Relaxed structures: P63/mmc Re(0001) on P-3m1 BaMg2Sb2(0001)

3 cells of Re(0001) on 1 of BaMg2Sb2(0001), with [01-10] along [11-20]; the film is strained by +0.2% and +0.2% in the plane and −0.1% along its normal. The learned potential PET-MAD placed the film on the substrate, for up to three pairs of terminations. DFT then relaxed up to 6 Å on each side of the interface, with the rest of the substrate held and the rest of the film rigid, and the same atoms of each slab alone.

The interface (Ba3Mg6Re18Sb6), relaxed in r2SCAN+rVV10:
33
Lattice="4.7759 0 0 -2.3879 4.136 0 0 0 48" pbc="T T F"
Mg 2.384 1.381 6.523
Sb -0.002 2.758 7.056
Ba 0.001 0.003 9.361
Sb 2.388 1.379 11.543
Mg 0 2.757 12.421
Mg 2.388 1.379 14.439
Sb 0 2.757 15.316
Ba 0 0 17.504
Sb 2.388 1.379 19.692
Mg 0 2.757 20.57
Mg 2.388 1.379 22.588
Sb 0 2.757 23.465
Ba -2.383 4.134 25.633
Sb 2.401 1.372 27.934
Mg 0.01 2.751 28.202
Re 1.579 0.023 30.473
Re 3.97 1.337 30.468
Re 1.632 2.747 30.471
Re 2.398 1.37 32.56
Re 0.009 2.748 32.553
Re -2.382 4.127 32.577
Re -0.787 1.374 34.886
Re 1.599 2.75 34.886
Re -0.785 4.126 34.884
Re 2.392 1.369 37.04
Re 0.004 2.748 37.04
Re 2.392 4.127 37.04
Re 3.981 1.373 39.299
Re 1.593 2.751 39.299
Re -0.795 4.13 39.299
Re 2.389 1.373 41.413
Re 0.001 2.752 41.413
Re 2.389 4.13 41.413

The strained slab of P63/mmc Re(0001) alone (Re18), relaxed in r2SCAN+rVV10:
18
Lattice="4.7759 0 0 -2.3879 4.136 0 0 0 24" pbc="T T F"
Re 1.639 0.017 6.553
Re -0.749 1.396 6.553
Re 1.639 2.774 6.553
Re 0.049 0.02 8.635
Re 2.437 1.399 8.635
Re 0.049 2.778 8.635
Re -0.761 1.375 10.949
Re 1.627 2.754 10.949
Re -0.761 4.133 10.949
Re 2.416 1.363 13.105
Re 0.028 2.742 13.105
Re -2.36 4.12 13.105
Re -0.77 1.366 15.364
Re 1.617 2.745 15.364
Re -0.77 4.123 15.364
Re 2.413 1.367 17.477
Re 0.026 2.745 17.477
Re -2.362 4.124 17.477
